Relaxed surfaces of NaLi2Rh4In3F24 (R-3)

Miller indices refer to the conventional cell with roughly a = 5.1 Å, c = 56.9 Å. A slab's termination, or an adsorbate's site, needn't be the most stable one. Unless it was free, the lattice is the bulk crystal's, which may come from another functional.

A (10-11) slab (72 F, 9 In, 6 Li, 3 Na and 12 Rh atoms), relaxed in r2SCAN with the first 38 atoms held:
102
Lattice="5.0987 0 0 -2.5494 19.0099 0 0 0 27.7766" pbc="T T F"
F -1.742 15.35 11.562
F 3.449 10.686 11.844
In 0 11.944 11.824
F 1.723 13.129 11.812
F 1.791 8.204 12.119
F 3.48 5.775 12.323
F 1.676 3.543 12.441
Rh 0 4.628 12.392
F 3.265 1.397 12.695
Na 0 0 12.752
F -0.715 17.613 12.808
Rh 2.549 14.381 13.111
F 0.873 15.467 13.063
F -0.931 13.235 13.18
F 0.758 10.806 13.384
F 0.827 5.881 13.691
In 2.549 7.065 13.679
F -0.9 8.324 13.659
F 4.291 3.659 13.942
Rh 2.549 2.6 14.026
F 0.962 1.514 14.201
Li 0 16.941 14.389
F -1.68 15.575 14.457
F 1.677 17.742 14.469
F 1.757 13.346 14.608
F 3.441 10.926 14.938
F 1.658 8.425 14.968
In 0 9.676 14.953
F 3.341 6.006 15.298
F 3.421 1.61 15.437
F 1.68 3.777 15.449
Li 0 2.411 15.517
F -0.962 17.838 15.705
Rh 2.549 16.751 15.88
F 0.807 15.692 15.964
F 0.9 11.028 16.247
In 2.549 12.286 16.227
F -0.827 13.471 16.215
F 2.088 11.372 5.823
F 1.37 14.056 7.309
F 3.834 6.241 7.517
In 2.465 12.144 7.537
F -0.58 12.406 7.689
F 0.754 1.268 8.033
F 1.168 5.694 7.973
F 4.452 3.57 8.153
Rh 2.814 4.668 8.223
F -1.413 14.919 8.46
F 2.918 10.442 8.753
Rh 0.145 13.821 8.863
Na -0.356 18.964 8.949
F 1.474 8.066 9.225
In -0.074 6.704 9.265
F 1.644 12.631 9.348
F 1.904 3.298 9.375
Rh 0.143 2.34 9.506
F 3.651 1.265 9.733
Li 2.757 15.953 9.818
F 3.341 5.574 9.869
F 0.938 15.248 10.019
F -0.944 17.223 9.988
F -0.987 8.22 10.296
F -0.917 13.149 10.391
In 2.446 9.408 10.519
F 0.706 10.502 10.538
F 1.065 1.149 10.759
F 0.781 5.669 10.884
Li 2.665 2.158 11.107
F 4.344 3.36 11.056
F 1.582 17.476 11.158
Rh 0.017 16.394 11.47
F -0.883 8.48 16.42
F 4.224 3.835 16.837
Rh 2.58 4.968 16.802
F 0.955 6.102 16.757
F 0.834 1.754 17.068
Na 2.591 0.336 17.154
F 1.845 17.918 17.251
F 1.454 8.916 17.455
Rh -0.052 14.689 17.528
F -1.7 15.812 17.462
F 1.562 13.553 17.559
F 3.082 11.107 17.875
In 0.031 7.476 18.02
F 3.458 6.221 18.076
Rh 0.051 2.927 18.43
F 1.744 4.071 18.372
F 3.601 1.79 18.613
F -0.855 13.672 18.879
F 0.83 15.876 18.875
Li 2.525 17.2 18.899
F -0.888 18.14 18.932
In 2.247 9.673 19.183
F -1.021 8.783 19.265
F 1.357 7.687 19.601
F 1.03 2.078 19.845
Li 2.688 2.94 19.774
F 4.245 4.027 19.751
Rh -0.087 16.979 20.181
F 1.529 18.055 20.209
F -1.774 16.048 20.261
F 1.479 10.667 20.631

A (01-18) slab (72 F, 9 In, 6 Li, 3 Na and 12 Rh atoms), relaxed in r2SCAN:
102
Lattice="5.0987 0 0 0 22.3128 0 0 0 26.1366" pbc="T T F"
F 1.991 21.443 6.958
F 1.397 10.971 7.473
F 0.703 8.218 7.58
F 1.962 18.482 7.815
Rh 2.213 9.268 8.101
F 3.962 10.225 8.076
Rh 4.922 11.919 8.22
F 4.057 16.071 8.328
In 2.675 20.372 8.397
Li 4.832 6.882 8.489
F 3.109 7.613 8.532
F 4.415 5.163 8.579
F 3.332 13.012 8.641
F 3.441 2.132 8.809
F 4.292 21.648 8.961
Li 4.8 3.533 9.16
In 2.774 17.181 9.298
F 3.923 19.014 9.293
Na 2.468 5.665 9.536
F 0.777 12.782 9.686
F 1.51 3.719 9.816
F 0.923 1.196 9.888
F 1.596 9.789 9.877
F 1.797 15.394 9.865
F 0.74 7.118 10.051
F 1.616 20.878 10.148
F 1.201 18.144 10.296
Rh 2.533 2.232 10.482
In 2.57 13.596 10.485
Rh 0.048 21.935 10.709
F 4 3.361 10.994
F 3.286 11.665 11.009
F 4.161 9.027 11.055
F 4.256 14.545 11.184
F 3.51 0.639 11.284
F 3.615 17.273 11.262
F 3.49 6.361 11.372
F 4.325 20.328 11.511
Rh 2.517 9.956 11.65
Rh 5.073 7.368 11.8
In 0.041 18.452 11.959
F 1.73 2.416 12.251
F 1.721 8.26 12.324
F 0.911 10.936 12.29
F 1.673 13.841 12.319
F 0.873 5.747 12.368
F 0.918 22.148 12.509
F 0.836 16.673 12.684
F 1.77 19.427 12.73
Li 2.542 6.364 12.987
Li 2.557 0.977 13.149
Na 0 3.671 13.068
In 0 14.827 13.068
F 3.328 10.228 13.407
F 4.263 12.982 13.453
F 4.18 7.507 13.627
F 4.225 1.595 13.768
F 3.426 15.813 13.817
F 4.188 18.718 13.847
F 3.377 21.394 13.812
F 3.369 4.926 13.886
In 5.057 11.202 14.178
Rh 0.026 22.286 14.336
Rh 2.582 19.699 14.486
F 0.773 9.326 14.626
F 1.609 0.981 14.764
F 1.589 6.703 14.852
F 1.484 12.381 14.875
F 0.842 15.11 14.953
F 1.098 3.981 15.142
F 1.812 17.989 15.128
F 0.938 20.627 15.081
Rh 5.05 7.719 15.428
Rh 2.566 5.11 15.655
In 2.529 16.058 15.652
F 3.898 11.51 15.841
F 3.483 8.777 15.988
F 4.358 0.224 16.086
F 4.175 6.145 16.248
F 3.588 3.622 16.32
F 3.302 14.26 16.272
F 3.503 19.865 16.26
F 4.322 16.873 16.451
Na 2.63 1.676 16.6
F 1.176 10.64 16.844
In 2.325 12.474 16.838
Li 0.299 3.808 16.976
F 0.806 8.006 17.175
F 1.658 5.21 17.328
F 1.766 16.642 17.496
Li 0.267 0.459 17.647
F 0.684 2.178 17.558
F 1.99 22.042 17.605
In 2.423 9.282 17.739
F 1.042 13.583 17.809
Rh 0.176 17.736 17.917
Rh 2.886 20.386 18.035
F 1.137 19.429 18.061
F 3.137 11.172 18.322
F 4.395 21.436 18.557
F 3.702 18.683 18.664
F 3.108 8.211 19.178

A (01-12) slab (72 F, 9 In, 6 Li, 3 Na and 12 Rh atoms), relaxed in r2SCAN with the first 37 atoms held:
102
Lattice="5.0987 0 0 0 19.1801 0 0 0 27.9472" pbc="T T F"
Rh 0 3.232 11.615
F 3.48 4.363 11.811
F 0.869 14.09 11.773
Li 2.549 15.435 12.02
F 1.791 6.775 12.169
F 4.227 16.197 12.283
F 3.449 9.254 12.472
Rh 2.549 0.883 12.739
In 0 10.483 12.741
F 0.962 18.965 12.66
F 4.291 1.933 12.9
F 1.723 11.639 13.001
F 0.827 4.153 13.166
F 3.357 13.858 13.267
In 2.549 5.309 13.427
Rh 0 14.908 13.428
F 1.587 16.006 13.507
F 4.199 6.538 13.696
F 3.421 18.775 13.885
F 0.758 9.017 13.998
Li 0 0.356 14.147
F 1.68 1.701 14.394
F 4.168 11.428 14.357
Rh 2.549 12.56 14.553
F 3.341 3.905 14.759
F 0.873 13.627 14.755
F 1.658 6.336 14.993
F 4.383 15.775 15
In 0 7.557 15.265
Na 2.549 17.147 15.265
F 3.441 8.778 15.538
F 0.715 18.519 15.531
F 4.226 1.487 15.776
F 1.757 11.208 15.772
Rh 2.549 2.554 15.978
F 3.418 13.413 16.137
F 0.931 3.686 16.174
F 1.702 11.138 6.815
F 4.24 6.942 7.618
F 3.556 14.616 7.579
Li 5.061 15.818 7.713
F 1.633 16.613 7.825
F 3.68 1.175 7.919
F 4.686 4.053 7.99
In 2.672 11.301 8.448
Rh 0.182 2.153 8.467
F 4.513 12.121 8.63
F 1.897 2.947 8.854
F 0.968 14.33 8.858
In 5.08 5.851 8.976
F 0.876 0.449 9.095
Rh 2.614 15.506 9.054
F 4.154 16.677 9.095
F 1.632 7.087 9.336
Li 2.622 1.097 9.448
F 3.187 9.598 9.438
F 4.251 2.357 10.082
F 1.72 12.036 10.089
Rh 0.077 13.185 10.21
F 3.521 14.264 10.401
F 0.763 4.672 10.492
F 4.168 6.953 10.546
F 1.78 16.4 10.602
Na 0.055 17.896 10.768
In 2.547 8.181 10.868
F 3.223 0.077 11.104
F 0.912 9.45 11.152
F 1.66 2.16 11.435
F 4.294 11.857 11.404
Li 0.013 14.736 16.402
F 4.401 6.105 16.609
F 1.67 15.562 16.689
F 0.932 8.527 16.852
Rh 0.005 0.211 17.097
In 2.554 9.819 17.104
F 1.737 1.264 17.242
F 4.31 10.942 17.199
F 3.506 18.303 17.169
F 3.357 3.505 17.523
F 0.83 13.212 17.574
In 0.012 4.569 17.833
Rh 2.547 14.235 17.811
F 4.154 15.328 17.915
F 1.685 5.827 18.117
F 0.925 18.121 18.228
F 3.291 8.326 18.391
Li 2.487 0.008 18.635
F 4.245 1.115 18.675
F 1.58 10.685 18.685
Rh 5.037 11.824 18.797
F 0.901 3.295 19.139
F 3.407 12.916 19.057
F 4.353 5.759 19.426
F 1.847 15.076 19.399
Na 0.166 16.465 19.401
In 2.656 6.83 19.587
F 4.228 10.521 19.904
F 1.681 0.684 20.078
Rh 0.066 1.778 20.253
F 3.722 3.009 20.508
F 4.446 0.35 21.245
F 1.627 7.159 21.16
